Relaxed structures from a DFT study of Ir on Co's site in CoSi2 (Fm-3m)

They can include metastable forms and reference structures, such as a clean host or a free molecule. Learned potentials proposed many of the starting structures, and made any amorphous part.

A periodic cell (Co31IrSi64), relaxed in PBEsol:
96
Lattice="0 -10.6246 0 -10.6246 0 0 0 0 -10.6246" pbc="T T T"
Si -9.228 -9.37 -9.369
Si -1.4 -9.369 -9.368
Si -9.227 -6.571 -9.369
Si -1.4 -6.571 -9.369
Si -6.633 -9.302 -9.301
Si -3.995 -9.302 -9.3
Si -6.633 -6.64 -9.3
Si -3.995 -6.639 -9.3
Si -9.295 -3.977 -9.3
Si -6.635 -3.98 -9.304
Si -3.992 -3.979 -9.304
Si -1.333 -3.977 -9.3
Si -9.295 -1.34 -9.3
Si -6.635 -1.337 -9.304
Si -3.993 -1.337 -9.304
Si -1.333 -1.34 -9.301
Co -5.314 -7.971 -7.97
Ir -0.001 -7.969 -7.969
Co -7.95 -5.295 -7.969
Co -2.677 -5.294 -7.969
Co -5.314 -2.659 -7.969
Co -0.002 -2.658 -7.97
Co -7.951 -0.022 -7.969
Co -2.677 -0.021 -7.969
Si -9.228 -9.37 -6.57
Si -1.4 -9.369 -6.571
Si -6.633 -9.302 -6.638
Si -3.996 -9.302 -6.638
Si -9.227 -6.571 -6.57
Si -6.632 -6.64 -6.639
Si -3.996 -6.64 -6.638
Si -1.401 -6.571 -6.57
Si -9.295 -3.977 -6.638
Si -6.635 -3.98 -6.634
Si -3.993 -3.979 -6.634
Si -1.333 -3.976 -6.638
Si -9.295 -1.34 -6.638
Si -6.635 -1.337 -6.634
Si -3.993 -1.337 -6.634
Si -1.333 -1.34 -6.638
Co -7.951 -7.971 -5.294
Co -2.677 -7.97 -5.294
Co -5.314 -5.311 -5.309
Co -0.002 -5.295 -5.293
Co -7.967 -2.658 -5.309
Co -2.662 -2.658 -5.31
Co -5.315 -0.006 -5.31
Co -0.002 -0.022 -5.294
Si -9.295 -9.302 -3.976
Si -6.636 -9.306 -3.978
Si -3.993 -9.305 -3.978
Si -1.333 -9.302 -3.976
Si -9.296 -6.64 -3.976
Si -6.635 -6.636 -3.978
Si -3.993 -6.636 -3.978
Si -1.333 -6.639 -3.976
Si -9.291 -3.98 -3.978
Si -6.641 -3.985 -3.984
Si -3.987 -3.985 -3.984
Si -1.337 -3.979 -3.978
Si -9.292 -1.337 -3.978
Si -6.641 -1.332 -3.984
Si -3.988 -1.331 -3.984
Si -1.337 -1.337 -3.978
Co -5.314 -7.97 -2.657
Co -0.002 -7.971 -2.658
Co -7.966 -5.312 -2.657
Co -2.661 -5.311 -2.657
Co -5.314 -2.658 -2.657
Co -0.002 -2.659 -2.657
Co -7.967 -0.006 -2.657
Co -2.662 -0.005 -2.657
Si -9.296 -9.302 -1.339
Si -6.635 -9.306 -1.336
Si -3.993 -9.305 -1.336
Si -1.333 -9.302 -1.338
Si -9.296 -6.64 -1.339
Si -6.635 -6.636 -1.335
Si -3.993 -6.636 -1.336
Si -1.333 -6.64 -1.339
Si -9.291 -3.979 -1.336
Si -6.641 -3.985 -1.33
Si -3.987 -3.985 -1.33
Si -1.337 -3.979 -1.336
Si -9.291 -1.338 -1.336
Si -6.641 -1.332 -1.33
Si -3.987 -1.331 -1.33
Si -1.337 -1.337 -1.336
Co -7.951 -7.97 -0.021
Co -2.677 -7.97 -0.021
Co -5.314 -5.311 -0.004
Co -0.001 -5.294 -0.021
Co -7.966 -2.658 -0.004
Co -2.662 -2.658 -0.004
Co -5.314 -0.006 -0.004
Co -0.002 -0.022 -0.021
